Relaxed structures from a DFT study of these cases:
- interstitial B in RhAl (Pm-3m)
- a neutral Al vacancy in RhAl (Pm-3m)
- B trapped at a vacancy of Al in RhAl (Pm-3m)
- a neutral Rh vacancy in RhAl (Pm-3m)
- B trapped at a vacancy of Rh in RhAl (Pm-3m)
- B migration by the interstitial mechanism in RhAl (Pm-3m)

They can include metastable forms, forms that only their symmetry keeps from distorting, and reference structures, such as a clean host or a free molecule. Many lattices were held, and may come from another functional. Learned potentials proposed many of the starting structures, and made any amorphous part.

A supercell (54 Al, 1 B and 54 Rh atoms), relaxed in r2SCAN:
109
Lattice="8.9405 0 8.9405 0 8.9405 8.9405 0 -8.9405 8.9405" pbc="T T T"
Rh 0.028 0 3.012
Rh 2.98 0 3.34
Al 1.458 -1.522 4.559
Al 1.458 1.522 4.559
Rh 2.98 -2.99 5.995
Rh 5.971 0 5.995
Rh 2.98 2.991 5.995
Rh 2.98 0 6.099
Al 1.491 -4.476 7.453
Al 1.486 -1.494 7.487
Al 4.474 -1.494 7.487
Al 1.486 1.494 7.487
Al 4.475 1.494 7.487
Al 1.491 4.477 7.453
Rh 5.963 -2.983 8.949
Rh 5.963 2.983 8.949
Rh 2.98 -2.995 8.953
Rh 2.98 0 8.98
Rh 5.976 0 8.953
Rh 2.98 2.996 8.953
Al 1.425 -7.385 10.431
Al 1.501 -4.486 10.431
Al 4.46 -4.486 10.431
Al 1.487 -1.494 10.431
Al 4.474 -1.494 10.431
Al 7.467 -1.479 10.431
Al 1.487 1.494 10.43
Al 4.474 1.494 10.43
Al 7.467 1.48 10.431
Al 1.501 4.487 10.431
Al 4.46 4.487 10.431
Al 1.425 7.385 10.431
Rh 5.966 -5.955 11.932
Rh 2.98 -2.995 11.908
Rh 5.963 -2.983 11.912
Rh 8.935 -2.986 11.932
Rh 2.98 0 11.881
Rh 5.976 0 11.908
Rh 2.98 2.996 11.908
Rh 5.963 2.983 11.912
Rh 8.935 2.986 11.932
Rh 5.966 5.955 11.932
Rh 2.981 -5.987 11.952
Rh 2.98 5.988 11.952
Al 1.491 -4.476 13.408
Al 4.47 -4.476 13.408
Al 7.451 -4.47 13.406
Al 1.486 -1.494 13.374
Al 4.474 -1.494 13.374
Al 7.457 -1.489 13.408
Al 1.486 1.494 13.374
Al 4.475 1.494 13.374
Al 7.457 1.489 13.408
Al 1.491 4.477 13.408
Al 4.469 4.477 13.408
Al 7.451 4.471 13.406
Al 4.502 -7.418 13.5
Al 4.502 7.419 13.5
Rh 2.98 0 14.762
Rh 5.969 -5.951 14.919
Rh 8.932 -5.951 14.883
Rh 2.98 -2.99 14.866
Rh 5.969 -2.988 14.883
Rh 8.932 -2.989 14.919
Rh 5.971 0 14.866
Rh 8.93 0 14.936
Rh 2.98 2.991 14.866
Rh 5.969 2.989 14.883
Rh 8.932 2.989 14.919
Rh 5.969 5.952 14.919
Rh 8.932 5.952 14.883
Al 1.458 -1.522 16.302
Al 4.502 -1.522 16.302
Al 1.458 1.522 16.302
Al 4.502 1.522 16.302
Al 7.457 -7.451 16.393
Al 4.469 -4.464 16.393
Al 7.451 -4.47 16.395
Al 7.444 -1.489 16.393
Al 7.444 1.489 16.393
Al 4.469 4.464 16.393
Al 7.451 4.471 16.395
Al 7.457 7.452 16.393
Rh 2.98 0 17.522
Rh 2.98 -2.952 17.849
Rh 0.028 0 17.85
Rh 5.933 0 17.849
Rh 2.981 2.953 17.849
Rh 8.935 -5.954 17.869
Rh 5.966 -2.986 17.869
Rh 8.938 -2.983 17.889
Rh 8.925 0 17.893
Rh 5.966 2.986 17.869
Rh 8.938 2.983 17.889
Rh 8.935 5.955 17.87
Al 7.451 -4.47 19.371
Al 4.536 -1.556 19.371
Al 7.434 -1.479 19.371
B 2.981 0 19.371
Al 7.434 1.48 19.371
Al 4.536 1.556 19.371
Al 7.451 4.47 19.371
Rh 8.925 0 20.849
Rh 8.938 -2.983 20.853
Rh 5.933 0 20.892
Rh 8.938 2.983 20.853
Al 7.444 -1.489 22.349
Al 7.444 1.489 22.349
Rh 8.93 0 23.806

A supercell (53 Al and 54 Rh atoms), relaxed in r2SCAN:
107
Lattice="8.9405 0 8.9405 0 8.9405 8.9405 0 -8.9405 8.9405" pbc="T T T"
Al 1.49 -1.434 4.47
Rh 0.004 -2.988 5.958
Rh 2.986 -0.005 5.969
Al 1.491 -1.48 7.44
Al 4.455 -1.475 7.435
Al 1.49 1.491 7.396
Al 4.46 1.491 7.44
Al 1.49 4.46 7.439
Al 1.49 -4.469 7.452
Rh 0.003 -5.964 8.932
Rh 0 -2.98 8.941
Rh 2.98 -2.98 8.941
Rh 5.96 -2.98 8.941
Rh 5.96 0 8.941
Rh 5.96 2.98 8.941
Rh 0 5.96 8.941
Rh 2.98 5.96 8.941
Rh 0.004 0.003 8.95
Rh 2.978 0.003 8.95
Rh 0.003 2.978 8.95
Rh 2.977 2.977 8.95
Al 1.49 -4.48 10.442
Al 4.455 -4.485 10.447
Al 1.49 -1.491 10.43
Al 4.472 -1.491 10.431
Al 7.466 -1.475 10.447
Al 1.49 1.49 10.428
Al 4.471 1.49 10.43
Al 7.461 1.49 10.442
Al 1.49 4.471 10.43
Al 4.472 4.472 10.431
Al 1.49 7.46 10.442
Al 1.49 -7.45 10.487
Rh 2.986 -5.955 11.914
Rh 0.004 -2.972 11.925
Rh 2.977 -2.972 11.925
Rh 5.961 -2.98 11.922
Rh 0.002 0.002 11.924
Rh 2.978 0.003 11.924
Rh 5.953 0.004 11.925
Rh 8.936 -0.005 11.915
Rh 0.002 2.978 11.924
Rh 2.978 2.978 11.924
Rh 5.952 2.977 11.924
Rh 0.004 5.952 11.924
Rh 2.977 5.952 11.925
Rh 5.96 5.96 11.922
Al 4.412 -7.451 13.411
Al 1.49 -4.527 13.412
Al 4.459 -4.481 13.411
Al 7.45 -4.469 13.411
Al 1.49 -1.493 13.411
Al 4.472 -1.491 13.411
Al 7.462 -1.478 13.411
Al 1.49 1.49 13.411
Al 4.474 1.49 13.411
Al 7.507 1.491 13.412
Al 1.49 4.473 13.411
Al 4.472 4.471 13.411
Al 7.462 4.459 13.411
Al 4.459 7.462 13.411
Rh 2.985 -5.954 14.908
Rh 5.969 -5.963 14.898
Rh 0.004 -2.972 14.898
Rh 2.977 -2.971 14.898
Rh 5.961 -2.98 14.901
Rh 0.002 0.002 14.899
Rh 2.978 0.002 14.899
Rh 5.953 0.004 14.898
Rh 8.937 -0.006 14.909
Rh 0.002 2.978 14.899
Rh 2.978 2.978 14.899
Rh 5.952 2.977 14.898
Rh 8.935 2.986 14.909
Rh 2.977 5.952 14.898
Rh 5.96 5.961 14.901
Al 7.45 -7.45 16.393
Al 4.455 -4.485 16.376
Al 7.45 -4.469 16.392
Al 1.49 -1.491 16.392
Al 4.472 -1.491 16.392
Al 7.466 -1.475 16.376
Al 1.49 1.49 16.394
Al 4.471 1.49 16.392
Al 7.461 1.49 16.38
Al 4.472 4.472 16.392
Al 7.465 4.455 16.376
Al 7.449 7.449 16.392
Rh 5.961 -2.98 17.881
Rh 0.003 0.003 17.872
Rh 2.977 0.003 17.872
Rh 5.961 0 17.881
Rh 2.977 2.977 17.873
Rh 5.961 2.98 17.882
Al 7.466 -4.485 19.388
Al 4.456 -1.475 19.387
Al 7.449 -1.491 19.371
Al 4.46 1.491 19.382
Al 7.45 1.49 19.37
Al 7.449 4.472 19.371
Rh 8.936 -5.955 20.855
Rh 2.986 -0.005 20.853
Rh 5.969 0.004 20.865
Rh 5.969 2.977 20.865
Al 7.449 -1.491 22.352
Al 7.447 1.49 22.352
Rh 5.968 0.004 23.839

A supercell (53 Al, 1 B and 54 Rh atoms), relaxed in r2SCAN:
108
Lattice="8.9405 0 8.9405 0 8.9405 8.9405 0 -8.9405 8.9405" pbc="T T T"
Rh 0.054 0.053 3.03
Rh 2.927 0.053 3.031
Rh 0.054 2.927 3.031
B 1.49 1.489 3.831
Al 1.491 -1.492 4.497
Rh 0.001 -5.961 5.961
Rh 0.002 -2.986 5.962
Rh 0.015 0.014 5.957
Rh 2.967 0.014 5.957
Rh 0.015 2.966 5.957
Rh 2.967 2.966 5.958
Al 1.491 -1.481 7.447
Al 4.454 -1.474 7.437
Al 1.491 1.49 7.438
Al 4.462 1.49 7.447
Al 1.491 4.461 7.447
Al 1.491 -4.469 7.452
Rh 2.984 -5.957 8.945
Rh 0 -2.98 8.941
Rh 2.982 -2.98 8.941
Rh 0.002 0.001 8.947
Rh 2.979 0.001 8.947
Rh 5.961 -0.001 8.941
Rh 8.938 -0.003 8.945
Rh 0.002 2.979 8.947
Rh 2.979 2.979 8.947
Rh 5.961 2.981 8.941
Rh 0 5.96 8.941
Rh 2.982 5.96 8.941
Al 1.491 -7.45 10.359
Al 1.491 -4.472 10.435
Al 4.468 -4.473 10.434
Al 1.491 -1.494 10.433
Al 4.473 -1.492 10.43
Al 7.454 -1.487 10.434
Al 1.491 1.49 10.434
Al 4.475 1.49 10.433
Al 7.452 1.49 10.435
Al 1.491 4.474 10.433
Al 4.473 4.472 10.43
Al 1.491 7.452 10.435
Rh 5.945 -5.959 11.923
Rh 2.983 -2.997 11.923
Rh 5.961 -2.98 11.924
Rh 8.939 -2.964 11.923
Rh 2.985 -0.004 11.922
Rh 5.977 -0.002 11.923
Rh 2.985 2.984 11.922
Rh 5.977 2.982 11.923
Rh 2.983 5.976 11.923
Rh 5.961 5.96 11.924
Rh 2.927 -6.014 11.972
Al 4.473 -7.45 13.438
Al 1.491 -4.468 13.438
Al 4.461 -4.48 13.421
Al 7.449 -4.468 13.411
Al 1.491 -1.491 13.408
Al 4.473 -1.492 13.411
Al 7.461 -1.48 13.421
Al 1.491 1.49 13.408
Al 4.472 1.49 13.408
Al 7.449 1.49 13.438
Al 1.491 4.471 13.408
Al 4.473 4.472 13.411
Al 7.461 4.46 13.421
Al 4.461 7.46 13.421
Rh 5.966 -5.962 14.902
Rh 0.002 -2.975 14.902
Rh 2.98 -2.975 14.902
Rh 5.961 -2.98 14.902
Rh 0.001 0 14.901
Rh 2.981 0 14.901
Rh 5.955 0.001 14.902
Rh 2.981 2.98 14.902
Rh 5.955 2.979 14.902
Rh 2.98 5.955 14.902
Rh 5.961 5.96 14.902
Al 7.449 -7.45 16.393
Al 4.454 -4.487 16.377
Al 7.447 -4.466 16.392
Al 1.491 -1.492 16.393
Al 4.475 -1.494 16.392
Al 7.468 -1.474 16.377
Al 1.491 1.49 16.384
Al 4.472 1.49 16.393
Al 7.46 1.49 16.387
Al 4.475 4.474 16.392
Al 7.468 4.454 16.377
Al 7.447 7.446 16.392
Rh 8.938 -5.957 17.885
Rh 5.961 -2.98 17.878
Rh 2.984 -0.003 17.885
Rh 5.961 -0.001 17.881
Rh 5.961 2.98 17.881
Rh 5.961 5.96 17.878
Al 7.454 -4.473 19.375
Al 4.468 -1.487 19.375
Al 7.449 -1.492 19.37
Al 4.469 1.49 19.375
Al 7.447 1.49 19.373
Al 7.449 4.472 19.37
Rh 8.939 -2.996 20.863
Rh 5.945 -0.002 20.863
Rh 8.937 -0.004 20.863
Rh 8.937 2.984 20.863
Al 7.45 1.49 22.349
Al 7.449 -1.492 22.351
Rh 5.966 0.001 23.843

A supercell (54 Al and 53 Rh atoms), relaxed in r2SCAN:
107
Lattice="8.9405 0 8.9405 0 8.9405 8.9405 0 -8.9405 8.9405" pbc="T T T"
Rh 0 -2.974 2.974
Rh 0 0 3.01
Rh 2.974 0.001 2.974
Rh 0 2.975 2.973
Al 1.488 -1.488 4.465
Al 1.488 1.489 4.465
Rh 0 -5.966 5.966
Rh 0 -2.979 5.96
Rh 2.981 -2.98 5.961
Rh 0 0.001 5.979
Rh 2.98 0.001 5.96
Rh 5.966 0 5.967
Rh 0 2.98 5.96
Rh 2.981 2.981 5.961
Rh 0 5.967 5.967
Al 1.488 -4.474 7.452
Al 1.488 -1.488 7.452
Al 4.474 -1.488 7.452
Al 1.488 1.489 7.452
Al 4.474 1.488 7.452
Al 1.488 4.475 7.452
Rh 2.973 -5.967 8.94
Rh 0 -5.926 8.94
Rh 0 -2.96 8.94
Rh 2.981 -2.981 8.94
Rh 5.968 -2.972 8.94
Rh 0 0 8.94
Rh 2.96 0 8.94
Rh 5.927 0.001 8.941
Rh 0 2.961 8.94
Rh 2.981 2.982 8.94
Rh 5.968 2.973 8.94
Rh 0 5.927 8.94
Rh 2.973 5.968 8.94
Al 1.428 -7.512 10.367
Al 1.488 -4.474 10.429
Al 4.47 -4.47 10.426
Al 1.488 -1.488 10.429
Al 4.474 -1.488 10.429
Al 7.512 -1.429 10.368
Al 7.511 1.429 10.368
Al 1.488 1.489 10.429
Al 4.474 1.488 10.429
Al 1.488 4.474 10.429
Al 4.47 4.47 10.426
Al 1.429 7.512 10.368
Rh 2.975 -5.965 11.915
Rh 5.96 -5.959 11.92
Rh 0 -2.98 11.921
Rh 2.98 -2.98 11.92
Rh 5.966 -2.974 11.915
Rh 0 0 11.901
Rh 2.98 0.001 11.921
Rh 5.967 0 11.914
Rh 0 2.98 11.921
Rh 2.981 2.981 11.92
Rh 5.966 2.975 11.915
Rh 2.975 5.966 11.915
Rh 5.96 5.96 11.92
Al 4.47 -7.454 13.411
Al 1.486 -4.47 13.411
Al 4.47 -4.47 13.411
Al 7.454 -4.47 13.41
Al 1.488 -1.488 13.415
Al 4.47 -1.486 13.411
Al 7.452 -1.488 13.406
Al 1.488 1.488 13.415
Al 4.47 1.486 13.41
Al 7.452 1.489 13.406
Al 1.486 4.471 13.41
Al 4.47 4.471 13.41
Al 7.454 4.471 13.41
Al 4.47 7.455 13.41
Rh 5.966 -5.965 14.906
Rh 2.974 -2.974 14.906
Rh 5.96 -2.98 14.901
Rh 0 0.001 14.872
Rh 2.974 0 14.907
Rh 5.96 0 14.9
Rh 2.975 2.975 14.905
Rh 5.96 2.981 14.901
Rh 5.966 5.966 14.905
Al 4.47 -4.47 16.395
Al 7.452 -4.474 16.392
Al 4.466 -1.488 16.392
Al 7.452 -1.488 16.392
Al 4.466 1.489 16.392
Al 7.452 1.489 16.392
Al 4.47 4.471 16.395
Al 7.452 4.474 16.392
Al 7.511 -7.511 16.453
Al 1.429 -1.429 16.453
Al 1.429 1.43 16.453
Al 7.511 7.512 16.453
Rh 5.959 -2.981 17.881
Rh 3.014 0.001 17.881
Rh 5.98 0 17.881
Rh 5.959 2.982 17.881
Al 7.452 -4.474 19.369
Al 4.466 -1.488 19.369
Al 7.452 -1.488 19.369
Al 4.466 1.489 19.369
Al 7.452 1.489 19.369
Al 7.452 4.474 19.369
Rh 5.96 0.001 20.861
Al 7.452 -1.488 22.356
Al 7.452 1.489 22.356

A supercell (54 Al, 1 B and 53 Rh atoms), relaxed in r2SCAN:
108
Lattice="8.9405 0 8.9405 0 8.9405 8.9405 0 -8.9405 8.9405" pbc="T T T"
Rh 0.001 -2.975 2.977
Rh -0.001 -0.001 3.031
Rh 2.974 0.001 2.975
Rh 0.002 2.974 2.975
Al 1.491 -1.489 4.469
Al 1.49 1.49 4.468
Rh 0.001 -2.981 5.962
Rh 2.98 -2.979 5.962
Rh 0.001 0.001 5.986
Rh 2.982 0.001 5.961
Rh 0.001 2.982 5.961
Rh 2.98 2.979 5.963
Al 1.492 -4.474 7.451
Al 1.49 -1.488 7.454
Al 4.477 -1.49 7.451
Al 1.49 1.49 7.454
Al 4.478 1.491 7.452
Al 1.492 4.477 7.451
Rh 2.971 -5.97 8.941
Rh 0 -5.908 8.941
Rh 0.001 -2.957 8.941
Rh 2.982 -2.98 8.941
Rh 5.967 -2.973 8.941
Rh 0.004 0.003 8.942
Rh 2.966 0.001 8.941
Rh 5.926 -0.001 8.941
Rh 0.001 2.967 8.941
Rh 2.982 2.982 8.941
Rh 5.97 2.972 8.941
Rh -0.001 5.926 8.94
Rh 2.973 5.968 8.941
Al 1.424 -7.517 10.365
Al 1.492 -4.475 10.43
Al 4.469 -4.471 10.427
Al 1.49 -1.487 10.427
Al 4.477 -1.49 10.43
Al 7.502 -1.439 10.384
Al 7.512 1.433 10.375
Al 1.49 1.49 10.427
Al 4.478 1.491 10.429
Al 1.491 4.478 10.43
Al 4.471 4.471 10.427
Al 1.434 7.511 10.375
Rh 2.975 -5.965 11.917
Rh 0.001 -2.98 11.919
Rh 2.98 -2.978 11.919
Rh 5.965 -2.976 11.918
Rh 0.001 0.001 11.898
Rh 2.982 0.001 11.92
Rh 5.966 0.001 11.917
Rh 0.001 2.982 11.919
Rh 2.98 2.979 11.918
Rh 5.966 2.975 11.918
Rh 2.976 5.965 11.918
Al 4.47 -7.451 13.41
Al 1.49 -4.471 13.41
Al 4.47 -4.471 13.411
Al 7.453 -4.47 13.411
Al 1.491 -1.489 13.412
Al 4.47 -1.487 13.412
Al 7.451 -1.49 13.411
Al 1.49 1.49 13.413
Al 4.47 1.489 13.411
Al 7.452 1.491 13.41
Al 1.49 4.47 13.411
Al 4.47 4.47 13.41
Al 7.453 4.47 13.41
Al 4.47 7.453 13.41
Rh 5.966 -8.939 14.904
Rh 5.965 -5.965 14.904
Rh 0.001 -2.975 14.903
Rh 2.976 -2.975 14.904
Rh 5.962 -2.979 14.903
Rh 2.974 0.001 14.905
Rh 5.96 0.001 14.902
Rh 0.001 2.974 14.905
Rh 2.975 2.975 14.905
Rh 5.962 2.979 14.903
Rh 5.965 5.965 14.903
Al 7.509 -7.504 16.446
Al 4.471 -4.47 16.395
Al 7.45 -4.473 16.391
Al 4.467 -1.491 16.391
Al 7.453 -1.487 16.395
Al 1.437 -1.432 16.447
Al 4.466 1.491 16.392
Al 7.453 1.49 16.395
Al 4.47 4.469 16.395
Al 7.45 4.476 16.391
Al 7.5 7.5 16.437
Al 1.429 1.429 16.454
Rh 5.961 -2.98 17.881
Rh 3.032 -0.002 17.88
Rh 5.984 0.001 17.881
Rh 5.96 2.982 17.881
B 8.906 8.906 17.868
Al 7.45 -4.474 19.371
Al 4.467 -1.49 19.371
Al 7.453 -1.487 19.368
Al 4.466 1.491 19.37
Al 7.453 1.49 19.368
Al 7.45 4.477 19.37
Rh 5.962 -2.979 20.859
Rh 5.96 0.001 20.86
Rh 5.962 2.98 20.859
Al 7.451 -1.49 22.352
Al 7.451 1.491 22.352
Rh 8.939 0 23.793
